Relaxed structures from a DFT study of Os on Ru's site at the prismatic ⟨a⟩ edge dislocation in Ru (P63/mmc)

They can include metastable forms and reference structures, such as a clean host or a free molecule. Learned potentials proposed many of the starting structures, and made any amorphous part.

The defect in the dipole's cell (OsRu647), relaxed in PBEsol with the first 422 atoms held:
648
Lattice="36.5623 0 0 1.2785 27.9945 0 0 0 8.4954" pbc="T T T"
Ru 24.765 1.202 0.001
Ru 27.54 1.221 0.001
Ru 21.99 1.262 0.001
Ru 30.333 1.317 0.001
Ru 19.19 1.385 0.001
Ru 33.139 1.44 0.001
Ru 16.396 1.511 0.001
Ru 13.59 1.647 0.001
Ru 35.95 1.571 0.001
Ru 2.203 1.706 0.001
Ru 5.069 1.844 0.001
Ru 10.767 1.772 0.001
Ru 7.897 1.909 0.001
Ru 26.142 3.534 0.001
Ru 20.654 3.629 0.001
Ru 23.401 3.554 0.001
Ru 28.887 3.576 0.001
Ru 17.89 3.741 0.001
Ru 31.65 3.666 0.001
Ru 34.426 3.784 0.001
Ru 0.657 3.914 0.001
Ru 15.121 3.865 0.001
Ru 12.313 3.998 0.001
Ru 3.474 4.056 0.001
Ru 9.509 4.143 0.001
Ru 6.395 4.243 0.001
Ru 22.066 5.915 0.001
Ru 24.777 5.869 0.001
Ru 27.488 5.876 0.001
Ru 30.207 5.932 0.001
Ru 19.352 6 0.001
Ru 32.933 6.026 0.001
Ru 16.627 6.112 0.001
Ru 35.669 6.143 0.001
Ru 13.882 6.231 0.001
Ru 1.887 6.271 0.001
Ru 4.671 6.44 0
Ru 8.126 6.424 0.002
Ru 11.076 6.373 0.001
Ru 20.774 8.295 0.001
Ru 18.115 8.397 0.001
Ru 34.137 8.417 0.001
Ru 15.479 8.521 0.001
Ru 36.764 8.554 0.001
Ru 2.775 8.739 0.001
Ru 12.884 8.674 0.001
Ru 5.314 8.927 0
Ru 10.343 8.872 0.001
Ru 7.816 8.973 0
Ru 16.89 10.828 0.001
Ru 1.378 11.002 0.001
Ru 14.286 10.968 0.001
Ru 11.699 11.111 0
Ru 3.963 11.15 0
Ru 9.12 11.232 0
Ru 6.54 11.268 0
Ru 15.657 13.281 0.001
Ru 2.6 13.446 0.001
Ru 13.059 13.422 0.001
Ru 10.453 13.534 0
Ru 5.211 13.555 0
Ru 7.834 13.588 0
Ru 14.404 15.726 0.001
Ru 3.868 15.844 0.001
Ru 11.784 15.834 0.001
Ru 6.508 15.903 0
Ru 9.151 15.898 0
Ru 15.769 18.034 0.001
Ru 2.503 18.141 0.001
Ru 13.133 18.141 0.001
Ru 5.159 18.216 0.001
Ru 7.822 18.243 0
Ru 10.483 18.217 0.001
Ru 17.189 20.329 0.001
Ru 1.092 20.422 0.001
Ru 14.523 20.439 0.001
Ru 3.776 20.514 0.001
Ru 11.845 20.524 0.001
Ru 6.469 20.566 0.001
Ru 9.158 20.57 0.001
Ru 15.982 22.708 0.001
Ru 2.343 22.786 0.001
Ru 13.249 22.813 0.001
Ru 5.077 22.868 0.001
Ru 7.804 22.904 0.001
Ru 10.526 22.884 0.001
Ru 20.261 24.809 0.001
Ru 17.467 24.945 0.001
Ru 34.643 24.894 0.001
Ru 37.432 25.022 0.001
Ru 3.651 25.136 0.001
Ru 14.694 25.067 0.001
Ru 6.417 25.216 0.001
Ru 9.171 25.229 0.001
Ru 11.925 25.176 0.001
Ru 21.782 27.03 0.001
Ru 33.114 27.098 0.001
Ru 18.981 27.157 0.001
Ru 35.924 27.229 0.001
Ru 16.175 27.292 0.001
Ru 2.173 27.36 0.001
Ru 13.38 27.418 0.001
Ru 4.981 27.483 0.001
Ru 10.567 27.534 0.001
Ru 7.786 27.562 0.001
Ru 26.152 0.435 2.125
Ru 23.372 0.461 2.125
Ru 28.958 0.516 2.125
Ru 20.559 0.578 2.125
Ru 31.766 0.639 2.125
Ru 17.763 0.703 2.125
Ru 14.957 0.839 2.125
Ru 34.579 0.771 2.125
Ru 0.827 0.902 2.125
Ru 3.659 1.037 2.125
Ru 12.157 0.965 2.125
Ru 6.496 1.134 2.125
Ru 9.307 1.102 2.125
Ru 22.014 2.82 2.125
Ru 24.768 2.768 2.125
Ru 27.522 2.782 2.125
Ru 19.245 2.928 2.125
Ru 30.288 2.863 2.125
Ru 16.472 3.05 2.125
Ru 33.07 2.978 2.125
Ru 35.86 3.106 2.125
Ru 2.108 3.243 2.125
Ru 13.678 3.187 2.125
Ru 10.872 3.315 2.124
Ru 4.968 3.399 2.125
Ru 7.934 3.515 2.124
Ru 23.413 5.112 2.125
Ru 26.134 5.093 2.125
Ru 28.861 5.13 2.125
Ru 20.689 5.183 2.125
Ru 31.595 5.213 2.125
Ru 17.957 5.288 2.125
Ru 34.339 5.323 2.125
Ru 0.541 5.446 2.125
Ru 15.217 5.404 2.125
Ru 12.43 5.527 2.125
Ru 3.346 5.568 2.125
Ru 6.318 5.638 2.125
Ru 9.603 5.611 2.124
Ru 22.092 7.472 2.125
Ru 19.414 7.556 2.125
Ru 32.845 7.577 2.125
Ru 16.748 7.666 2.125
Ru 35.508 7.695 2.125
Ru 1.57 7.84 2.125
Ru 14.112 7.795 2.125
Ru 4.108 8.04 2.125
Ru 6.596 8.019 2.122
Ru 11.534 7.96 2.124
Ru 9.025 8.075 2.125
Ru 18.169 9.961 2.125
Ru 15.552 10.085 2.125
Ru 36.681 10.11 2.125
Ru 12.957 10.219 2.124
Ru 2.706 10.267 2.124
Ru 5.28 10.43 2.124
Ru 10.38 10.374 2.124
Ru 7.823 10.495 2.124
Ru 16.926 12.399 2.125
Ru 14.328 12.541 2.125
Ru 1.331 12.571 2.125
Ru 3.927 12.704 2.124
Ru 11.735 12.678 2.124
Ru 6.529 12.803 2.124
Ru 9.135 12.777 2.124
Ru 15.679 14.852 2.125
Ru 2.579 14.997 2.124
Ru 13.073 14.981 2.124
Ru 5.198 15.096 2.124
Ru 7.83 15.126 2.124
Ru 10.457 15.081 2.124
Ru 14.427 17.294 2.125
Ru 3.847 17.399 2.124
Ru 11.796 17.395 2.124
Ru 6.497 17.454 2.124
Ru 9.149 17.451 2.124
Ru 15.822 19.598 2.125
Ru 2.46 19.695 2.125
Ru 13.163 19.7 2.124
Ru 5.136 19.769 2.124
Ru 7.815 19.795 2.124
Ru 10.493 19.772 2.124
Ru 17.312 21.883 2.125
Ru 1.005 21.973 2.125
Ru 14.585 21.995 2.125
Ru 3.73 22.066 2.125
Ru 6.45 22.121 2.124
Ru 9.16 22.127 2.124
Ru 11.872 22.081 2.124
Ru 18.818 24.131 2.125
Ru 36.076 24.216 2.125
Ru 2.289 24.333 2.125
Ru 16.049 24.255 2.125
Ru 5.052 24.422 2.124
Ru 10.537 24.442 2.125
Ru 13.284 24.367 2.125
Ru 7.796 24.463 2.124
Ru 20.35 26.348 2.125
Ru 34.553 26.429 2.125
Ru 17.544 26.485 2.125
Ru 14.748 26.611 2.125
Ru 37.363 26.559 2.125
Ru 3.606 26.682 2.125
Ru 11.949 26.733 2.125
Ru 6.4 26.777 2.125
Ru 9.174 26.795 2.124
Ru 24.765 1.202 4.249
Ru 27.54 1.221 4.249
Ru 21.99 1.262 4.249
Ru 30.333 1.317 4.249
Ru 19.19 1.385 4.249
Ru 33.139 1.44 4.249
Ru 16.396 1.511 4.249
Ru 13.59 1.647 4.249
Ru 35.95 1.571 4.249
Ru 2.203 1.706 4.249
Ru 5.069 1.844 4.248
Ru 10.767 1.772 4.249
Ru 7.897 1.909 4.248
Ru 26.142 3.534 4.249
Ru 20.654 3.629 4.249
Ru 23.401 3.554 4.249
Ru 28.887 3.576 4.249
Ru 17.89 3.741 4.249
Ru 31.65 3.666 4.249
Ru 34.426 3.784 4.249
Ru 0.657 3.914 4.249
Ru 15.121 3.864 4.249
Ru 12.313 3.998 4.249
Ru 3.474 4.056 4.248
Ru 9.509 4.143 4.249
Ru 6.395 4.243 4.249
Ru 22.066 5.915 4.249
Ru 24.777 5.869 4.249
Ru 27.488 5.876 4.249
Ru 30.207 5.932 4.249
Ru 19.352 6 4.249
Ru 32.933 6.026 4.249
Ru 16.627 6.112 4.249
Ru 35.669 6.143 4.249
Ru 13.882 6.231 4.248
Ru 1.887 6.271 4.248
Ru 4.671 6.439 4.248
Ru 8.126 6.424 4.25
Ru 11.076 6.373 4.249
Ru 20.774 8.295 4.249
Ru 18.115 8.397 4.249
Ru 34.137 8.417 4.249
Ru 15.479 8.521 4.249
Ru 36.764 8.554 4.249
Ru 2.775 8.739 4.248
Ru 12.884 8.674 4.248
Ru 5.314 8.927 4.248
Ru 10.343 8.872 4.249
Ru 7.816 8.973 4.247
Ru 16.89 10.828 4.249
Ru 1.378 11.002 4.248
Ru 14.286 10.968 4.249
Ru 11.699 11.111 4.248
Ru 3.963 11.15 4.248
Ru 9.12 11.232 4.248
Ru 6.54 11.268 4.248
Ru 15.657 13.281 4.249
Ru 2.6 13.446 4.248
Ru 13.059 13.422 4.248
Ru 10.453 13.534 4.248
Ru 5.211 13.555 4.248
Ru 7.834 13.588 4.248
Ru 14.404 15.726 4.248
Ru 3.868 15.844 4.248
Ru 11.784 15.834 4.248
Ru 6.508 15.903 4.248
Ru 9.151 15.898 4.248
Ru 15.769 18.034 4.249
Ru 2.503 18.141 4.248
Ru 13.133 18.141 4.248
Ru 5.159 18.216 4.248
Ru 7.822 18.243 4.248
Ru 10.483 18.217 4.248
Ru 17.189 20.329 4.249
Ru 1.092 20.422 4.249
Ru 14.523 20.439 4.248
Ru 3.776 20.514 4.248
Ru 11.845 20.524 4.248
Ru 6.469 20.566 4.248
Ru 9.158 20.57 4.248
Ru 15.982 22.708 4.249
Ru 2.343 22.786 4.249
Ru 13.249 22.813 4.248
Ru 5.077 22.868 4.248
Ru 7.804 22.904 4.248
Ru 10.526 22.884 4.248
Ru 20.261 24.809 4.249
Ru 17.467 24.945 4.249
Ru 34.643 24.894 4.249
Ru 37.432 25.022 4.249
Ru 3.651 25.136 4.249
Ru 14.694 25.067 4.249
Ru 6.417 25.216 4.248
Ru 9.171 25.229 4.248
Ru 11.925 25.176 4.248
Ru 21.782 27.03 4.249
Ru 33.114 27.098 4.249
Ru 18.981 27.157 4.249
Ru 35.924 27.229 4.249
Ru 16.175 27.292 4.249
Ru 2.173 27.36 4.249
Ru 13.38 27.418 4.249
Ru 4.981 27.483 4.249
Ru 10.567 27.534 4.248
Ru 7.786 27.562 4.248
Ru 26.152 0.435 6.373
Ru 23.372 0.461 6.373
Ru 28.958 0.516 6.373
Ru 20.559 0.578 6.373
Ru 31.766 0.639 6.373
Ru 17.763 0.703 6.373
Ru 14.957 0.839 6.372
Ru 34.579 0.771 6.373
Ru 0.827 0.902 6.372
Ru 3.659 1.037 6.372
Ru 12.157 0.965 6.373
Ru 6.496 1.134 6.372
Ru 9.307 1.102 6.372
Ru 22.014 2.82 6.373
Ru 24.768 2.768 6.373
Ru 27.522 2.782 6.373
Ru 19.245 2.928 6.373
Ru 30.288 2.863 6.373
Ru 16.472 3.05 6.373
Ru 33.07 2.978 6.373
Ru 35.86 3.106 6.372
Ru 2.108 3.243 6.372
Ru 13.678 3.187 6.373
Ru 10.872 3.315 6.372
Ru 4.968 3.399 6.372
Ru 7.934 3.515 6.372
Ru 23.413 5.112 6.373
Ru 26.134 5.093 6.373
Ru 28.861 5.13 6.373
Ru 20.689 5.183 6.373
Ru 31.595 5.213 6.373
Ru 17.957 5.288 6.373
Ru 34.339 5.323 6.372
Ru 0.541 5.446 6.372
Ru 15.217 5.404 6.373
Ru 12.43 5.527 6.373
Ru 3.346 5.568 6.373
Ru 6.318 5.638 6.373
Ru 9.602 5.611 6.372
Ru 22.092 7.472 6.373
Ru 19.414 7.556 6.373
Ru 32.845 7.577 6.372
Ru 16.748 7.666 6.373
Ru 35.508 7.695 6.373
Ru 1.57 7.84 6.373
Ru 14.112 7.795 6.372
Ru 4.108 8.04 6.372
Ru 6.596 8.019 6.37
Ru 11.534 7.96 6.372
Ru 9.025 8.075 6.372
Ru 18.169 9.961 6.373
Ru 15.552 10.085 6.372
Ru 36.681 10.11 6.372
Ru 12.957 10.219 6.372
Ru 2.706 10.267 6.372
Ru 5.28 10.43 6.371
Ru 10.38 10.374 6.372
Ru 7.823 10.495 6.371
Ru 16.926 12.399 6.372
Ru 14.328 12.541 6.372
Ru 1.331 12.571 6.372
Ru 3.927 12.704 6.372
Ru 11.735 12.678 6.372
Ru 6.529 12.803 6.371
Ru 9.135 12.777 6.371
Ru 15.679 14.852 6.372
Ru 2.579 14.997 6.372
Ru 13.073 14.981 6.372
Ru 5.198 15.096 6.371
Ru 7.83 15.126 6.372
Ru 10.457 15.081 6.371
Ru 14.427 17.294 6.372
Ru 3.847 17.399 6.372
Ru 11.796 17.395 6.372
Ru 6.497 17.454 6.372
Ru 9.149 17.451 6.372
Ru 15.822 19.598 6.372
Ru 2.46 19.695 6.372
Ru 13.163 19.7 6.372
Ru 5.136 19.769 6.372
Ru 7.815 19.795 6.372
Ru 10.493 19.772 6.372
Ru 17.312 21.883 6.372
Ru 1.005 21.973 6.372
Ru 14.585 21.995 6.372
Ru 3.73 22.066 6.372
Ru 6.45 22.121 6.372
Ru 9.16 22.127 6.372
Ru 11.872 22.081 6.372
Ru 18.818 24.131 6.372
Ru 36.076 24.216 6.373
Ru 2.289 24.333 6.372
Ru 16.049 24.255 6.372
Ru 5.052 24.422 6.372
Ru 10.537 24.442 6.372
Ru 13.284 24.367 6.372
Ru 7.796 24.463 6.372
Ru 20.35 26.348 6.372
Ru 34.553 26.429 6.373
Ru 17.544 26.485 6.372
Ru 14.748 26.611 6.372
Ru 37.363 26.559 6.372
Ru 3.606 26.682 6.372
Ru 11.949 26.733 6.372
Ru 6.4 26.777 6.372
Ru 9.174 26.795 6.372
Ru 23.445 8.224 0.001
Ru 26.122 8.202 0.002
Ru 28.802 8.229 0.002
Ru 31.477 8.304 0.001
Ru 24.787 10.544 0.001
Ru 27.44 10.544 0.002
Ru 22.142 10.6 0.001
Ru 30.089 10.599 0.001
Ru 19.509 10.701 0.001
Ru 32.725 10.705 0.001
Ru 35.343 10.842 0.001
Ru 23.478 12.914 0.002
Ru 26.105 12.871 0.002
Ru 28.739 12.902 0.002
Ru 20.863 13.014 0.002
Ru 31.357 13.002 0.002
Ru 18.256 13.143 0.001
Ru 33.964 13.14 0.001
Ru 36.562 13.297 0.001
Ru 24.798 15.217 0.001
Ru 27.407 15.194 0.003
Ru 22.199 15.316 0.002
Ru 30.011 15.294 0
Ru 32.606 15.429 0.002
Ru 19.607 15.452 0.001
Ru 17.01 15.595 0.001
Ru 35.2 15.591 0.001
Ru 1.246 15.732 0.001
Ru 26.107 17.504 0.003
Ru 23.552 17.618 0.002
Ru 28.658 17.572 0.002
Ru 31.231 17.734 0.002
Ru 20.976 17.775 0.001
Ru 18.384 17.909 0.002
Ru 33.818 17.89 0.001
Ru 36.43 18.025 0.001
Ru 24.905 19.927 0.001
Ru 22.397 20.032 0.002
Ru 27.334 19.979 0.006
Ru 29.826 19.962 0.002
Ru 19.823 20.199 0.001
Ru 32.366 20.16 0.001
Ru 34.991 20.305 0.001
Ru 24.344 22.389 0.001
Ru 27.633 22.359 0
Ru 30.596 22.432 0.001
Ru 21.51 22.468 0.001
Ru 18.722 22.591 0.001
Ru 33.399 22.554 0.002
Ru 36.162 22.677 0.001
Ru 26.013 24.481 0.002
Ru 28.975 24.603 0.001
Ru 23.067 24.68 0.002
Ru 31.833 24.757 0.002
Ru 24.633 26.893 0.001
Ru 27.444 26.864 0.001
Ru 30.282 26.963 0.001
Ru 24.78 7.426 2.125
Ru 27.47 7.431 2.125
Ru 30.161 7.484 2.125
Ru 23.454 9.779 2.125
Ru 26.115 9.754 2.126
Ru 28.779 9.781 2.125
Ru 20.803 9.854 2.125
Ru 31.433 9.859 2.125
Ru 34.069 9.974 2.125
Ru 24.784 12.096 2.126
Ru 27.429 12.096 2.126
Ru 22.151 12.161 2.126
Ru 30.069 12.153 2.125
Ru 19.532 12.268 2.125
Ru 32.691 12.267 2.125
Ru 35.298 12.409 2.125
Ru 26.099 14.409 2.126
Ru 28.729 14.444 2.126
Ru 23.481 14.46 2.126
Ru 20.875 14.571 2.126
Ru 31.337 14.553 2.126
Ru 18.278 14.713 2.125
Ru 33.937 14.703 2.125
Ru 36.534 14.859 2.125
Os 27.394 16.732 2.126
Ru 24.808 16.76 2.126
Ru 29.977 16.847 2.126
Ru 22.231 16.883 2.126
Ru 19.648 17.026 2.125
Ru 32.562 16.999 2.125
Ru 17.046 17.166 2.125
Ru 35.156 17.157 2.125
Ru 1.212 17.294 2.125
Ru 26.111 19.029 2.126
Ru 23.586 19.119 2.126
Ru 28.622 19.076 2.126
Ru 21.048 19.319 2.125
Ru 31.162 19.261 2.125
Ru 33.735 19.446 2.125
Ru 18.456 19.473 2.125
Ru 36.362 19.583 2.125
Ru 22.868 21.62 2.125
Ru 25.831 21.581 2.125
Ru 29.271 21.563 2.126
Ru 32.054 21.729 2.125
Ru 20.057 21.764 2.125
Ru 34.832 21.856 2.125
Ru 27.555 23.757 2.124
Ru 24.433 23.852 2.124
Ru 30.466 23.944 2.125
Ru 21.627 23.995 2.125
Ru 33.284 24.086 2.125
Ru 26.044 26.087 2.125
Ru 23.173 26.223 2.125
Ru 28.873 26.156 2.125
Ru 31.738 26.294 2.125
Ru 23.445 8.224 4.249
Ru 26.122 8.202 4.249
Ru 28.802 8.229 4.249
Ru 31.477 8.304 4.249
Ru 24.787 10.544 4.25
Ru 27.44 10.544 4.249
Ru 22.142 10.6 4.249
Ru 30.089 10.599 4.25
Ru 19.509 10.701 4.249
Ru 32.725 10.705 4.249
Ru 35.343 10.842 4.249
Ru 23.478 12.914 4.249
Ru 26.105 12.871 4.249
Ru 28.739 12.902 4.25
Ru 20.863 13.014 4.249
Ru 31.357 13.002 4.249
Ru 18.256 13.143 4.249
Ru 33.964 13.14 4.249
Ru 36.562 13.297 4.249
Ru 27.406 15.194 4.249
Ru 22.199 15.316 4.249
Ru 32.606 15.429 4.249
Ru 19.607 15.452 4.249
Ru 17.01 15.595 4.249
Ru 35.2 15.591 4.249
Ru 1.246 15.732 4.248
Ru 23.552 17.618 4.25
Ru 28.657 17.572 4.25
Ru 31.231 17.734 4.25
Ru 20.976 17.775 4.25
Ru 18.384 17.909 4.249
Ru 33.818 17.89 4.25
Ru 36.43 18.025 4.249
Ru 24.905 19.927 4.25
Ru 22.397 20.032 4.25
Ru 29.826 19.961 4.249
Ru 19.823 20.199 4.249
Ru 32.366 20.16 4.249
Ru 34.991 20.305 4.249
Ru 24.344 22.39 4.249
Ru 27.632 22.36 4.249
Ru 30.596 22.432 4.249
Ru 21.51 22.468 4.249
Ru 18.722 22.591 4.249
Ru 33.399 22.554 4.249
Ru 36.162 22.677 4.249
Ru 26.012 24.481 4.25
Ru 28.975 24.603 4.249
Ru 23.067 24.68 4.249
Ru 31.833 24.757 4.249
Ru 24.633 26.893 4.249
Ru 27.444 26.864 4.249
Ru 30.282 26.963 4.249
Ru 24.798 15.217 4.252
Ru 30.011 15.294 4.252
Ru 26.107 17.505 4.25
Ru 27.334 19.979 4.251
Ru 24.78 7.426 6.373
Ru 27.47 7.431 6.373
Ru 30.161 7.484 6.373
Ru 23.453 9.779 6.373
Ru 26.115 9.755 6.373
Ru 28.778 9.782 6.373
Ru 20.803 9.854 6.373
Ru 31.433 9.859 6.373
Ru 34.069 9.974 6.373
Ru 24.785 12.098 6.373
Ru 27.429 12.096 6.373
Ru 22.152 12.161 6.373
Ru 30.068 12.155 6.373
Ru 19.533 12.268 6.373
Ru 32.691 12.268 6.373
Ru 35.298 12.409 6.373
Ru 26.1 14.409 6.374
Ru 28.727 14.444 6.374
Ru 23.482 14.46 6.373
Ru 20.876 14.571 6.373
Ru 31.336 14.553 6.373
Ru 18.278 14.713 6.373
Ru 33.936 14.703 6.373
Ru 36.534 14.859 6.373
Ru 27.393 16.733 6.374
Ru 24.813 16.761 6.374
Ru 29.972 16.849 6.374
Ru 22.235 16.882 6.373
Ru 19.648 17.026 6.373
Ru 32.558 16.998 6.373
Ru 17.046 17.166 6.373
Ru 35.156 17.157 6.373
Ru 1.212 17.295 6.372
Ru 26.115 19.027 6.374
Ru 23.589 19.119 6.373
Ru 28.619 19.075 6.374
Ru 21.049 19.319 6.373
Ru 31.159 19.262 6.373
Ru 33.734 19.446 6.373
Ru 18.456 19.473 6.373
Ru 36.362 19.582 6.373
Ru 22.868 21.62 6.372
Ru 25.828 21.579 6.372
Ru 29.272 21.56 6.373
Ru 32.054 21.729 6.373
Ru 20.057 21.764 6.373
Ru 34.832 21.856 6.373
Ru 27.554 23.757 6.372
Ru 24.433 23.852 6.372
Ru 30.467 23.945 6.373
Ru 21.627 23.995 6.372
Ru 33.284 24.086 6.373
Ru 26.044 26.087 6.373
Ru 23.173 26.223 6.373
Ru 28.873 26.156 6.373
Ru 31.738 26.294 6.373
